Relaxed crystal structures

La2MgPtO6 (P21/c), relaxed in HSE06:
{"group": "P2_1/c", "cell": {"a": 5.561, "b": 5.653, "c": 9.653, "beta": 125.15}, "sites": [["La", "4e", 0.2603, 0.0454, 0.7498], ["Mg", "2a", 0, 0, 0], ["Pt", "2d", 0.5, 0, 0.5], ["O", "4e", 0.1686, 0.022, 0.2532], ["O", "4e", 0.2574, 0.7062, 0.0452], ["O", "4e", 0.3416, 0.2131, 0.0458]]}

MgCdZn2O4 (Pc), relaxed in HSE06:
{"group": "Pn", "cell": {"a": 6.678, "b": 5.784, "c": 5.331, "beta": 90.1}, "sites": [["Cd", "2a", 0, 0.1626, 0], ["Zn", "2a", 0.5001, 0.1759, 0.0031], ["Mg", "2a", 0.2514, 0.6624, 0.0024], ["Zn", "2a", 0.7489, 0.6654, 0.002], ["O", "2a", -0.002, 0.1601, 0.4176], ["O", "2a", 0.5016, 0.1967, 0.3756], ["O", "2a", 0.2335, 0.6547, 0.3711], ["O", "2a", 0.7663, 0.6545, 0.3734]]}
